Relaxed point defects in GaZn2Li5N4 (I-4)

Each is one defect in a periodic cell, named by the atoms that it adds and removes. Nearby atoms may have rearranged, and its site needn't be the most stable one. Unless it was free, the lattice is the bulk crystal's, which may come from another functional.

One N vacancy (Ga8Li40N31Zn16, charge +3), loosely relaxed in r2SCAN:
95
Lattice="-9.6474 0 0 0 -9.6474 0 -4.8237 -4.8237 9.6569" pbc="T T T"
Ga -4.853 -9.614 0.01
Zn -2.418 -7.227 0.009
Ga -9.64 -4.84 0.02
Li -4.75 -7.218 0.105
Li -9.644 -2.497 0.102
Li -4.844 -2.39 0.088
N -1.162 -1.128 1.142
N -3.643 -8.502 1.161
N -1.146 -6.007 1.158
N -5.991 -5.949 1.151
N -8.47 -3.686 1.161
N -3.638 -3.678 1.153
N -6.09 -1.061 1.158
Li -2.446 -2.415 2.347
Zn -2.405 -9.633 2.428
Li -4.768 -7.222 2.419
Li -2.454 -7.248 2.363
Li -7.053 -7.142 2.431
Zn -7.248 -4.817 2.427
Li -4.825 -4.802 2.426
Zn -2.412 -4.829 2.42
Li -7.3 -2.475 2.362
Li -9.664 -2.449 2.417
Li -4.84 -2.409 2.428
Li -9.697 -9.787 2.538
Li -4.736 -9.606 2.454
Li -9.646 -4.757 2.455
Li -9.819 -7.038 2.62
Zn -7.042 -9.81 2.651
N -3.546 -10.871 3.649
N -8.374 -10.87 3.681
N -10.893 -8.423 3.66
N -6.097 -8.414 3.68
N -8.366 -6.087 3.655
N -3.544 -6.068 3.656
N -10.912 -3.592 3.651
N -6.109 -3.59 3.658
Li -4.823 -7.233 4.743
Li -9.647 -2.412 4.749
Li -4.815 -2.42 4.718
Zn -4.805 -9.668 4.84
Li -9.643 -7.247 4.827
Ga -2.411 -7.232 4.826
Zn -9.658 -4.825 4.826
Zn -4.825 -4.829 4.761
Ga -7.22 -2.433 4.843
Ga -2.404 -2.411 4.787
Li -12.055 -9.651 4.909
Zn -9.65 -9.635 4.872
Ga -7.251 -7.241 4.854
Li -12.062 -4.824 4.883
Li -7.236 -4.834 4.903
Li -7.246 -9.649 5.035
N -3.591 -3.559 5.946
N -10.882 -10.926 5.979
N -6.045 -10.933 5.995
N -8.418 -8.368 6.02
N -3.595 -8.384 5.986
N -10.884 -6.096 5.988
N -6.056 -6.102 5.98
N -8.416 -3.549 5.991
Li -4.789 -4.832 7.055
Li -12.064 -12.118 7.175
Zn -4.809 -12.077 7.177
Zn -9.639 -12.027 7.226
Li -12.044 -9.666 7.239
Li -4.834 -9.667 7.203
Li -9.645 -9.62 7.207
Zn -4.86 -7.278 7.206
Li -12.058 -4.841 7.189
Li -9.652 -4.805 7.19
Li -7.255 -4.837 7.229
Li -7.245 -12.029 7.283
Li -7.239 -9.636 7.296
Li -12.064 -7.263 7.267
Zn -9.664 -7.214 7.267
Li -7.257 -7.226 7.277
N -10.821 -13.268 8.521
N -5.946 -13.299 8.505
N -13.326 -10.874 8.531
N -8.501 -10.828 8.511
N -5.949 -8.478 8.518
N -10.798 -8.443 8.52
N -13.352 -5.989 8.496
N -8.538 -5.981 8.531
Ga -5.06 -5.044 9.419
Zn -11.849 -11.825 9.454
Li -12.069 -4.824 9.493
Li -4.871 -12.04 9.633
Li -7.224 -9.658 9.595
Ga -9.628 -9.62 9.637
Li -12.059 -9.542 9.612
Zn -7.268 -7.266 9.623
Li -7.343 -4.81 9.613
Zn -12.074 -7.213 9.655

One N vacancy (Ga8Li40N31Zn16, charge -1), loosely relaxed in r2SCAN:
95
Lattice="-9.6474 0 0 0 -9.6474 0 -4.8237 -4.8237 9.6569" pbc="T T T"
Ga -4.809 -4.791 0.009
Zn -2.452 -2.458 0.018
Ga -9.698 -9.64 0.119
Li -4.825 -7.199 0.072
Li -4.859 -2.386 0.07
Li -0.043 -2.406 0.059
Zn -7.157 -7.371 0.307
N -1.156 -6.001 1.15
N -8.501 -3.687 1.144
N -6.038 -1.106 1.139
N -3.645 -8.517 1.151
N -5.922 -5.844 1.198
N -3.642 -3.69 1.168
N -1.295 -1.27 1.174
Zn -7.154 -9.182 2.104
Li -2.266 -7.264 2.335
Li -7.281 -2.12 2.346
Zn -2.428 -9.68 2.39
Li -9.492 -7.311 2.4
Li -4.681 -7.245 2.413
Li -9.62 -4.921 2.449
Zn -2.396 -4.845 2.399
Zn -7.215 -4.639 2.387
Li -9.696 -2.523 2.402
Li -4.857 -2.415 2.414
Li -2.455 -2.443 2.398
Li -9.689 -9.874 2.481
Li -4.843 -9.667 2.482
Li -4.792 -4.807 2.482
Li -6.9 -6.915 2.562
N -8.419 -10.86 3.674
N -3.562 -10.884 3.692
N -10.896 -8.433 3.658
N -6.038 -8.371 3.74
N -3.527 -6.057 3.679
N -8.345 -6.03 3.691
N -10.94 -3.606 3.688
N -6.09 -3.553 3.691
Li -9.64 -7.221 4.736
Li -9.673 -2.4 4.744
Li -4.84 -2.392 4.746
Ga -7.264 -12.036 4.807
Zn -9.629 -9.637 4.834
Li -7.222 -9.64 4.757
Ga -12.044 -7.247 4.813
Li -4.804 -7.212 4.773
Zn -9.64 -4.809 4.821
Ga -12.073 -12.062 4.869
Li -12.045 -9.659 4.89
Zn -4.812 -9.629 4.851
Ga -7.228 -7.234 4.88
Li -12.054 -4.832 4.879
Li -7.225 -4.811 4.89
Zn -4.821 -4.815 4.872
N -10.897 -10.916 5.997
N -6.069 -10.911 5.97
N -8.419 -8.367 5.99
N -3.559 -8.383 5.983
N -10.88 -6.102 5.972
N -6.059 -6.089 6.008
N -3.596 -3.559 5.995
N -8.443 -3.539 5.966
Zn -9.683 -12.058 7.235
Zn -4.866 -12.097 7.219
Li -12.072 -9.665 7.238
Li -4.853 -9.685 7.205
Li -9.667 -9.648 7.204
Li -7.249 -9.635 7.189
Zn -4.819 -7.267 7.241
Zn -9.654 -7.235 7.236
Li -12.1 -4.84 7.183
Li -9.682 -4.827 7.19
Li -7.283 -4.796 7.218
Li -7.277 -12.031 7.255
Li -12.059 -7.25 7.262
Li -7.234 -7.213 7.321
Li -4.887 -4.861 7.284
Li -12.099 -12.076 7.431
N -6.066 -13.297 8.416
N -10.792 -13.289 8.49
N -13.334 -10.882 8.538
N -8.524 -10.82 8.493
N -10.79 -8.471 8.496
N -5.973 -8.506 8.488
N -13.356 -6.065 8.464
N -8.541 -6.014 8.491
Li -12.093 -4.904 9.431
Li -7.251 -4.872 9.549
Zn -7.256 -12.1 9.615
Li -4.871 -12.1 9.632
Ga -14.465 -9.672 9.647
Li -12.044 -9.744 9.573
Li -7.227 -9.685 9.553
Zn -12.098 -7.292 9.633
Ga -9.666 -14.455 9.65

One N vacancy (Ga8Li40N31Zn16, charge -3), loosely relaxed in r2SCAN:
95
Lattice="-9.6474 0 0 0 -9.6474 0 -4.8237 -4.8237 9.6569" pbc="T T T"
Ga -4.806 -4.789 0.034
Zn -7.251 -2.458 0.007
Li -4.833 -2.396 0.042
Zn -2.437 -2.426 0.032
Li -4.946 -7.215 0.094
Li -9.676 -2.323 0.094
Ga -9.542 -9.524 0.266
Zn -7.386 -7.412 0.296
N -1.187 -5.956 1.097
N -8.492 -3.694 1.148
N -5.989 -1.138 1.125
N -3.659 -8.504 1.154
N -5.887 -5.832 1.23
N -3.633 -3.671 1.176
N -1.308 -1.255 1.218
Zn -7.446 -9.324 2.095
Li -9.276 -7.566 2.22
Li -2.131 -7.267 2.323
Zn -2.497 -9.679 2.397
Li -5.012 -9.569 2.449
Li -4.61 -7.2 2.429
Li -9.572 -5.097 2.401
Zn -2.379 -4.838 2.388
Zn -7.196 -4.686 2.391
Li -9.678 -2.616 2.444
Li -4.846 -2.376 2.405
Li -2.446 -2.44 2.416
Li -7.284 -2.14 2.383
Li -6.852 -7.022 2.511
Li -4.775 -4.773 2.514
Li -9.756 -10.016 2.58
N -3.567 -10.895 3.715
N -10.921 -8.471 3.682
N -8.308 -6.044 3.685
N -3.503 -6.039 3.692
N -10.951 -3.619 3.711
N -6.082 -3.565 3.708
N -8.456 -10.994 3.777
N -5.983 -8.354 3.764
Li -9.619 -7.253 4.644
Li -7.215 -9.674 4.675
Li -4.859 -2.381 4.738
Zn -4.799 -9.614 4.832
Ga -12.034 -7.254 4.813
Li -4.78 -7.19 4.797
Zn -9.627 -4.838 4.805
Li -9.697 -2.452 4.807
Ga -7.283 -2.434 4.848
Ga -12.085 -12.07 4.894
Li -12.04 -9.665 4.903
Zn -9.61 -9.671 4.862
Ga -7.198 -7.255 4.858
Li -12.051 -4.836 4.883
Li -7.218 -4.837 4.901
Zn -4.818 -4.801 4.918
N -6.094 -10.893 5.949
N -10.912 -10.928 6.027
N -8.411 -8.366 5.975
N -3.55 -8.345 5.993
N -10.863 -6.111 5.961
N -6.049 -6.076 6.021
N -8.445 -3.597 6.002
N -3.597 -3.553 6.02
Li -7.281 -9.621 7.15
Zn -4.883 -12.025 7.191
Li -9.713 -9.672 7.231
Li -12.122 -9.635 7.229
Li -4.911 -9.601 7.165
Zn -9.634 -7.249 7.209
Li -12.07 -4.823 7.192
Li -9.636 -4.85 7.184
Li -7.259 -4.782 7.228
Zn -9.684 -12.088 7.258
Li -7.294 -12.005 7.26
Li -12.036 -7.24 7.282
Li -7.22 -7.195 7.317
Zn -4.798 -7.204 7.265
Li -4.853 -4.786 7.397
Li -12.117 -12.055 7.485
N -6.109 -13.217 8.389
N -13.409 -10.715 8.39
N -10.745 -13.332 8.461
N -8.547 -10.798 8.487
N -10.778 -8.469 8.498
N -5.998 -8.438 8.477
N -13.313 -6.045 8.493
N -8.508 -6.022 8.484
Li -12.016 -4.894 9.418
Li -4.927 -11.998 9.514
Li -7.233 -9.653 9.521
Li -7.156 -4.844 9.548
Zn -7.313 -12.079 9.613
Li -12.051 -9.772 9.565
Ga -4.824 -9.608 9.605
Ga -9.625 -4.824 9.642

One N vacancy (Ga8Li40N31Zn16, charge -2, atomic moments summing to 0.6 μB), loosely relaxed in r2SCAN:
95
Lattice="-9.6474 0 0 0 -9.6474 0 -4.8237 -4.8237 9.6569" pbc="T T T"
Ga -4.802 -4.782 0.017
Zn -2.441 -2.446 0.021
Li -4.852 -7.199 0.083
Li -9.68 -2.382 0.076
Li -4.844 -2.38 0.061
Ga -9.635 -9.597 0.19
Zn -7.234 -7.333 0.268
N -1.154 -5.992 1.133
N -8.496 -3.683 1.142
N -6.025 -1.096 1.128
N -3.644 -8.51 1.155
N -5.913 -5.823 1.199
N -3.63 -3.683 1.172
N -1.295 -1.264 1.193
Zn -7.308 -9.171 2.057
Li -9.41 -7.427 2.325
Li -2.237 -7.267 2.342
Zn -2.451 -9.683 2.398
Li -4.671 -7.241 2.42
Li -9.59 -4.997 2.436
Zn -2.381 -4.848 2.395
Zn -7.2 -4.619 2.386
Li -9.689 -2.569 2.434
Li -4.861 -2.406 2.415
Li -2.454 -2.445 2.397
Li -7.299 -2.058 2.369
Li -9.691 -9.948 2.543
Li -4.923 -9.639 2.473
Li -6.899 -6.924 2.533
Li -4.778 -4.806 2.49
N -3.569 -10.893 3.698
N -10.914 -8.458 3.673
N -6.023 -8.369 3.733
N -3.519 -6.059 3.679
N -8.33 -6.033 3.688
N -10.948 -3.625 3.697
N -6.082 -3.561 3.706
N -8.459 -10.963 3.76
Li -7.235 -9.666 4.688
Li -9.634 -7.247 4.695
Li -4.851 -2.393 4.746
Zn -4.817 -9.627 4.844
Ga -12.042 -7.259 4.814
Li -4.796 -7.209 4.781
Zn -9.633 -4.836 4.818
Li -9.694 -2.448 4.792
Ga -7.282 -2.422 4.838
Ga -12.08 -12.073 4.873
Li -12.051 -9.67 4.9
Zn -9.629 -9.671 4.851
Ga -7.222 -7.254 4.861
Li -12.054 -4.843 4.88
Li -7.223 -4.831 4.897
Zn -4.82 -4.815 4.89
N -10.911 -10.932 6.018
N -6.076 -10.912 5.966
N -8.42 -8.372 5.983
N -3.559 -8.373 5.988
N -10.875 -6.114 5.968
N -6.054 -6.093 6.011
N -8.44 -3.584 6
N -3.594 -3.564 6.002
Zn -4.862 -12.072 7.209
Li -12.087 -9.656 7.236
Li -9.681 -9.655 7.216
Li -4.873 -9.652 7.186
Li -7.259 -9.639 7.162
Zn -9.642 -7.237 7.224
Li -12.077 -4.835 7.18
Li -9.647 -4.835 7.19
Li -7.26 -4.805 7.23
Zn -9.672 -12.072 7.251
Li -7.277 -12.03 7.265
Li -12.048 -7.251 7.274
Li -7.23 -7.218 7.312
Zn -4.81 -7.245 7.251
Li -4.86 -4.835 7.333
Li -12.092 -12.065 7.434
N -6.06 -13.272 8.426
N -10.759 -13.297 8.468
N -13.351 -10.807 8.475
N -8.525 -10.81 8.493
N -10.779 -8.459 8.498
N -5.98 -8.482 8.483
N -13.339 -6.056 8.476
N -8.524 -6.018 8.493
Li -12.075 -4.861 9.408
Li -7.223 -9.675 9.537
Ga -9.652 -14.448 9.647
Zn -7.258 -12.091 9.625
Li -4.859 -12.062 9.583
Li -12.041 -9.715 9.568
Ga -4.814 -9.649 9.63
Li -7.216 -4.862 9.556
Zn -12.084 -7.258 9.653

One N vacancy (Ga8Li40N31Zn16, atomic moments summing to 0.6 μB), loosely relaxed in r2SCAN:
95
Lattice="-9.6474 0 0 0 -9.6474 0 -4.8237 -4.8237 9.6569" pbc="T T T"
Ga -4.847 -9.64 0
Li -0.048 -7.261 0.004
Ga -9.642 -4.844 -0.001
Zn -2.441 -2.445 0.005
Ga -0.053 -0.019 0.025
Zn -7.203 -7.272 0.133
Li -4.824 -7.222 0.08
Li -9.674 -2.421 0.061
Li -4.848 -2.403 0.08
N -8.481 -3.687 1.148
N -3.651 -8.515 1.153
N -1.16 -5.995 1.156
N -5.96 -5.908 1.179
N -3.646 -3.694 1.159
N -1.252 -1.214 1.157
N -6.039 -1.117 1.154
Zn -7.235 -9.46 2.33
Li -2.348 -7.242 2.348
Zn -2.439 -9.656 2.399
Li -4.729 -7.252 2.419
Zn -2.404 -4.829 2.406
Zn -7.233 -4.731 2.407
Li -9.665 -2.48 2.392
Li -4.833 -2.422 2.418
Li -2.431 -2.423 2.385
Li -7.243 -2.289 2.353
Li -9.715 -9.809 2.469
Li -4.845 -9.66 2.463
Li -9.601 -7.232 2.457
Li -6.993 -7.054 2.486
Li -9.638 -4.86 2.452
Li -4.81 -4.829 2.464
N -8.372 -10.833 3.639
N -3.554 -10.88 3.679
N -10.9 -8.42 3.653
N -6.06 -8.389 3.711
N -3.533 -6.056 3.672
N -8.353 -6.041 3.679
N -10.922 -3.595 3.673
N -6.094 -3.567 3.675
Li -9.654 -2.39 4.734
Li -4.826 -2.399 4.745
Ga -12.06 -12.06 4.841
Ga -7.238 -12.038 4.811
Zn -9.629 -9.626 4.826
Zn -4.805 -9.635 4.838
Ga -12.048 -7.238 4.818
Li -9.639 -7.218 4.763
Li -4.809 -7.218 4.763
Zn -9.641 -4.807 4.824
Zn -4.815 -4.813 4.84
Li -12.041 -9.652 4.893
Li -7.215 -9.633 4.867
Ga -7.23 -7.228 4.859
Li -12.052 -4.825 4.891
Li -7.225 -4.81 4.899
N -10.88 -10.916 5.984
N -6.056 -10.913 5.978
N -8.414 -8.368 5.991
N -3.568 -8.378 5.984
N -10.878 -6.097 5.979
N -6.055 -6.091 5.996
N -3.59 -3.553 5.986
N -8.43 -3.53 5.964
Zn -9.665 -12.053 7.236
Zn -4.845 -12.089 7.221
Li -12.056 -9.656 7.239
Li -4.837 -9.674 7.201
Li -9.653 -9.643 7.195
Li -7.239 -9.641 7.227
Zn -4.827 -7.259 7.238
Zn -9.657 -7.233 7.248
Li -12.085 -4.831 7.216
Li -9.673 -4.821 7.193
Li -7.266 -4.809 7.227
Li -4.86 -4.848 7.22
Li -12.079 -12.067 7.341
Li -7.258 -12.039 7.26
Li -12.062 -7.244 7.269
Li -7.24 -7.222 7.301
N -6.027 -13.304 8.447
N -10.803 -13.283 8.506
N -13.321 -10.88 8.537
N -8.518 -10.827 8.496
N -10.792 -8.471 8.503
N -5.964 -8.497 8.496
N -13.355 -6.035 8.48
N -8.536 -6.007 8.499
Li -12.086 -4.861 9.51
Zn -7.255 -12.085 9.631
Li -12.052 -9.675 9.581
Li -7.23 -9.674 9.569
Zn -12.083 -7.255 9.64
Li -7.262 -4.853 9.562
Ga -9.638 -9.636 9.656

One N vacancy (Ga8Li40N31Zn16, charge +2, atomic moments summing to 0.5 μB), loosely relaxed in r2SCAN:
95
Lattice="-9.6474 0 0 0 -9.6474 0 -4.8237 -4.8237 9.6569" pbc="T T T"
Ga -4.842 -9.623 0.004
Zn -2.403 -7.233 0.002
Li -0.011 -7.233 0.012
Ga -9.643 -4.832 0.012
Li -4.76 -7.224 0.097
Li -9.649 -2.465 0.084
Li -4.838 -2.396 0.09
N -1.178 -1.142 1.143
N -3.637 -8.505 1.159
N -5.995 -5.952 1.152
N -1.156 -5.989 1.159
N -8.47 -3.684 1.159
N -3.644 -3.683 1.153
N -6.056 -1.086 1.161
Zn -2.397 -9.642 2.419
Li -7.097 -7.174 2.407
Li -4.783 -7.225 2.419
Li -2.447 -7.245 2.361
Zn -7.249 -4.822 2.424
Li -4.829 -4.805 2.437
Zn -2.416 -4.83 2.422
Li -7.293 -2.467 2.359
Li -9.671 -2.436 2.412
Li -4.845 -2.406 2.426
Li -2.446 -2.418 2.353
Li -9.667 -9.749 2.492
Li -4.747 -9.616 2.45
Li -9.652 -4.767 2.452
Zn -7.084 -9.773 2.59
Li -9.776 -7.087 2.565
N -8.375 -10.872 3.673
N -3.547 -10.874 3.656
N -10.9 -8.417 3.66
N -6.098 -8.415 3.676
N -8.373 -6.078 3.66
N -3.55 -6.064 3.662
N -10.919 -3.592 3.657
N -6.109 -3.592 3.663
Li -4.825 -7.237 4.748
Li -9.648 -2.413 4.748
Li -4.818 -2.42 4.73
Zn -4.809 -9.665 4.834
Zn -9.65 -9.637 4.847
Li -9.647 -7.244 4.808
Ga -7.25 -7.241 4.843
Ga -2.414 -7.233 4.823
Zn -9.66 -4.827 4.823
Zn -4.83 -4.832 4.789
Ga -7.228 -2.428 4.836
Ga -2.408 -2.411 4.798
Li -12.055 -9.65 4.906
Li -12.066 -4.824 4.896
Li -7.241 -4.832 4.906
Li -7.244 -9.649 5.004
N -10.88 -10.925 5.977
N -6.049 -10.93 5.989
N -8.42 -8.37 6.007
N -3.594 -8.38 5.983
N -10.886 -6.098 5.986
N -6.06 -6.104 5.979
N -3.594 -3.558 5.96
N -8.421 -3.549 5.986
Li -4.804 -4.832 7.114
Li -12.064 -12.11 7.199
Zn -4.816 -12.073 7.2
Zn -9.642 -12.032 7.23
Li -12.049 -9.667 7.24
Li -4.831 -9.66 7.199
Li -9.645 -9.624 7.196
Zn -4.851 -7.264 7.22
Li -12.059 -4.846 7.219
Li -9.647 -4.807 7.188
Li -7.246 -4.829 7.235
Li -7.245 -12.037 7.28
Li -7.238 -9.64 7.284
Li -12.065 -7.264 7.268
Zn -9.662 -7.218 7.261
Li -7.255 -7.226 7.277
N -10.809 -13.27 8.515
N -5.956 -13.298 8.498
N -13.324 -10.854 8.519
N -8.504 -10.828 8.507
N -5.956 -8.478 8.51
N -10.794 -8.449 8.514
N -13.347 -5.997 8.496
N -8.534 -5.989 8.52
Zn -11.9 -11.878 9.502
Ga -4.966 -4.956 9.517
Li -12.081 -4.797 9.548
Li -7.229 -9.657 9.595
Li -12.061 -9.558 9.601
Ga -9.633 -9.628 9.639
Zn -7.258 -7.258 9.632
Zn -12.072 -7.206 9.648
Li -7.303 -4.821 9.593

One N vacancy (Ga16Li80N63Zn32, charge +1), relaxed in r2SCAN:
191
Lattice="9.6474 9.6474 0 -9.6474 9.6474 0 0 9.6474 9.6569" pbc="T T T"
Li -0.026 2.433 0.015
Ga -4.822 4.826 0.003
Ga 0.004 4.834 0.012
Zn -2.408 7.238 0.007
Zn 2.416 7.257 0
Ga -4.814 9.657 0.007
Ga 0.005 9.651 0.005
Ga 4.821 9.651 0.001
Zn -2.391 12.059 0
Zn 2.415 12.06 0.004
Zn 7.22 12.057 0.004
Ga 0.005 14.469 0.002
Li -4.824 7.239 0.079
Li 0.004 7.246 0.079
Li 4.822 7.244 0.082
Li -4.784 12.066 0.084
Li 0.01 12.059 0.083
Li 4.819 12.06 0.08
Li -0.002 16.869 0.077
N -1.162 3.673 1.164
N -3.64 5.967 1.16
N 1.183 5.975 1.159
N -6.021 8.532 1.167
N -1.176 8.512 1.158
N 3.644 8.516 1.158
N -3.634 10.79 1.159
N 1.184 10.792 1.16
N 6.004 10.79 1.158
N -5.999 13.337 1.161
N -1.174 13.333 1.157
N 3.646 13.336 1.158
N -3.643 15.612 1.156
N 1.184 15.61 1.159
N -1.185 18.152 1.154
Zn 2.406 4.859 2.42
Li -2.407 7.236 2.374
Li 4.824 7.243 2.415
Li 0.003 7.252 2.417
Li 2.416 7.252 2.373
Zn -2.394 9.646 2.418
Zn 2.412 9.654 2.415
Zn 7.215 9.651 2.415
Li -7.097 12.141 2.427
Li -4.77 12.06 2.415
Li -2.389 12.057 2.372
Li 0.009 12.058 2.414
Li 2.414 12.056 2.369
Li 4.817 12.062 2.415
Li 7.209 12.053 2.373
Zn -2.405 14.469 2.414
Zn 2.415 14.462 2.415
Zn 7.233 14.473 2.423
Li 0 16.846 2.409
Li -2.418 16.878 2.375
Li 2.404 16.858 2.371
Li 4.829 16.882 2.425
Li 0.001 4.857 2.46
Li -4.788 9.648 2.459
Li 0.008 9.648 2.455
Li 4.815 9.647 2.455
Li 9.571 12.15 2.511
Li -4.817 14.477 2.459
Li 0.005 14.455 2.454
Li 4.824 14.467 2.456
Li -0.05 19.185 2.503
Zn 2.456 19.267 2.459
N -1.268 6.057 3.671
N -3.546 8.421 3.671
N 1.276 8.421 3.672
N -6.097 10.879 3.666
N -1.266 10.882 3.673
N 3.554 10.882 3.67
N -8.372 13.233 3.665
N -3.546 13.241 3.672
N 1.276 13.242 3.671
N 6.099 13.241 3.673
N -6.094 15.708 3.672
N -1.269 15.705 3.671
N 3.553 15.706 3.672
N -3.549 18.068 3.673
N 1.273 18.078 3.662
N -1.262 20.529 3.666
Li 0.004 7.237 4.748
Li 0.005 12.057 4.742
Li 4.824 12.057 4.747
Ga -2.408 7.237 4.828
Ga 2.413 7.241 4.829
Zn 0.004 9.646 4.825
Zn 4.824 9.649 4.828
Li -4.819 12.065 4.756
Ga -2.408 12.059 4.827
Ga 2.416 12.061 4.819
Ga 7.237 12.063 4.831
Zn -4.819 14.474 4.83
Zn 0.004 14.472 4.826
Zn 4.827 14.471 4.828
Zn 9.644 14.476 4.835
Li -4.822 16.886 4.753
Ga -2.408 16.886 4.829
Li 0.001 16.883 4.753
Ga 2.422 16.881 4.831
Li 4.831 16.879 4.751
Zn 4.838 19.284 4.837
Li 0.002 21.704 4.783
Ga 2.408 21.711 4.846
Li -2.404 9.648 4.906
Li 2.415 9.649 4.901
Li -7.23 14.475 4.909
Li -2.408 14.472 4.908
Li 2.414 14.467 4.903
Li 7.237 14.473 4.909
Li -2.413 19.297 4.909
Zn -0.001 19.305 4.853
Li 2.413 19.295 4.932
N -1.229 8.376 5.986
N -3.592 10.92 5.986
N 1.235 10.922 5.981
N -6.054 13.2 5.988
N -1.226 13.2 5.989
N 3.594 13.202 5.985
N -8.414 15.744 5.983
N -3.59 15.749 5.988
N 1.237 15.749 5.985
N 6.057 15.748 5.984
N -6.055 18.028 5.989
N -1.227 18.028 5.988
N 3.595 18.026 5.985
N -3.591 20.573 5.988
N 1.236 20.571 5.993
N -1.228 22.847 5.988
Li 0.003 9.638 7.192
Li 2.409 9.648 7.229
Li 2.413 12.047 7.249
Zn 0.002 12.05 7.215
Zn 4.834 12.077 7.234
Li -7.234 14.473 7.246
Li -4.82 14.473 7.205
Li -2.408 14.476 7.246
Li 0.002 14.471 7.201
Li 2.426 14.477 7.24
Li 4.83 14.477 7.195
Zn -4.824 16.887 7.245
Zn 0.006 16.887 7.246
Zn 4.828 16.886 7.243
Zn 9.639 16.872 7.233
Li -4.821 19.298 7.2
Li -2.408 19.3 7.246
Li 0.003 19.295 7.215
Li 4.825 19.295 7.207
Li 7.234 19.286 7.24
Zn 4.824 21.705 7.248
Li -2.407 24.121 7.243
Li 0.005 24.113 7.204
Li -2.415 12.068 7.282
Li -7.233 16.876 7.28
Li -2.409 16.882 7.286
Li 2.414 16.885 7.287
Li 7.235 16.878 7.28
Li 2.416 19.299 7.254
Li -2.405 21.703 7.286
Zn 0.002 21.709 7.259
Li 2.414 21.705 7.297
N -1.134 10.823 8.501
N -3.68 13.292 8.504
N 1.157 13.278 8.516
N -5.961 15.659 8.507
N -1.129 15.65 8.507
N 3.688 15.658 8.502
N -8.511 18.114 8.501
N -3.687 18.124 8.509
N 1.144 18.12 8.502
N 5.965 18.117 8.502
N -5.966 20.489 8.513
N -1.133 20.479 8.504
N 3.687 20.479 8.502
N -3.678 22.942 8.501
N 1.144 22.94 8.503
N -1.136 25.302 8.501
Li -7.22 19.279 9.546
Zn 2.487 12.128 9.603
Li -2.408 14.469 9.581
Li 2.418 14.51 9.588
Ga 4.834 14.481 9.648
Zn 7.228 16.873 9.646
Li -2.4 19.295 9.582
Li 2.413 19.302 9.583
Li 7.227 19.291 9.581
Li -2.401 24.113 9.582
Li 2.416 24.113 9.581
Zn 2.405 26.517 9.656
Ga -0.007 28.923 9.654

One N vacancy (Ga8Li40N31Zn16, charge +3), relaxed in HSE06:
95
Lattice="-9.6474 0 0 0 -9.6474 0 -4.8237 -4.8237 9.6569" pbc="T T T"
Ga -4.853 -9.61 0.014
Zn -2.421 -7.227 0.012
Ga -9.638 -4.841 0.02
Zn -7.253 -2.395 0.002
Li -4.749 -7.218 0.113
Li -9.642 -2.503 0.113
Li -4.844 -2.386 0.096
N -6.093 -1.053 1.15
N -1.16 -1.127 1.146
N -3.645 -8.502 1.162
N -1.141 -6.005 1.157
N -5.989 -5.947 1.154
N -8.473 -3.689 1.161
N -3.643 -3.681 1.152
Li -4.735 -9.604 2.449
Zn -2.408 -9.63 2.429
Li -4.759 -7.221 2.42
Li -2.452 -7.247 2.368
Li -7.029 -7.123 2.448
Zn -7.251 -4.811 2.427
Li -4.827 -4.8 2.417
Zn -2.413 -4.83 2.418
Li -9.667 -2.454 2.42
Li -7.311 -2.475 2.366
Li -4.844 -2.408 2.427
Li -2.453 -2.42 2.351
Li -9.65 -4.753 2.451
Li -9.711 -9.805 2.55
Li -9.824 -7.027 2.627
Zn -7.033 -9.819 2.666
N -3.545 -10.874 3.649
N -8.378 -10.873 3.683
N -10.891 -8.419 3.66
N -6.1 -8.405 3.682
N -8.362 -6.091 3.655
N -3.54 -6.072 3.657
N -10.915 -3.59 3.651
N -6.114 -3.584 3.658
Li -4.821 -7.234 4.74
Li -9.648 -2.413 4.747
Li -4.817 -2.42 4.711
Zn -4.803 -9.665 4.841
Ga -12.057 -7.234 4.825
Li -9.641 -7.247 4.825
Zn -9.655 -4.824 4.827
Zn -4.828 -4.832 4.754
Ga -7.224 -2.433 4.844
Ga -2.405 -2.411 4.783
Li -12.052 -9.652 4.912
Zn -9.648 -9.633 4.877
Ga -7.251 -7.242 4.856
Li -12.061 -4.826 4.883
Li -7.236 -4.833 4.909
Li -7.246 -9.647 5.045
N -3.589 -3.558 5.936
N -10.886 -10.931 5.977
N -6.049 -10.934 5.99
N -8.416 -8.363 6.023
N -3.588 -8.383 5.981
N -10.885 -6.101 5.984
N -6.057 -6.103 5.979
N -8.414 -3.546 5.989
Li -4.779 -4.83 7.046
Li -12.063 -12.126 7.164
Zn -4.808 -12.079 7.173
Zn -9.638 -12.026 7.225
Li -12.045 -9.668 7.237
Li -4.835 -9.668 7.208
Li -9.644 -9.618 7.216
Zn -4.853 -7.281 7.203
Li -12.056 -4.844 7.175
Li -9.647 -4.805 7.194
Li -7.254 -4.83 7.227
Li -7.246 -12.026 7.277
Li -7.237 -9.635 7.302
Li -12.062 -7.271 7.26
Zn -9.665 -7.211 7.273
Li -7.257 -7.221 7.273
N -10.82 -13.273 8.522
N -5.943 -13.297 8.509
N -13.334 -10.874 8.536
N -8.505 -10.824 8.517
N -5.945 -8.481 8.524
N -10.796 -8.447 8.527
N -13.348 -5.988 8.497
N -8.538 -5.975 8.538
Zn -11.838 -11.814 9.441
Ga -5.074 -5.06 9.402
Li -12.055 -4.841 9.461
Li -4.885 -12.031 9.625
Li -7.221 -9.659 9.593
Ga -9.628 -9.618 9.643
Li -12.062 -9.541 9.609
Zn -7.273 -7.269 9.627
Li -7.35 -4.804 9.616
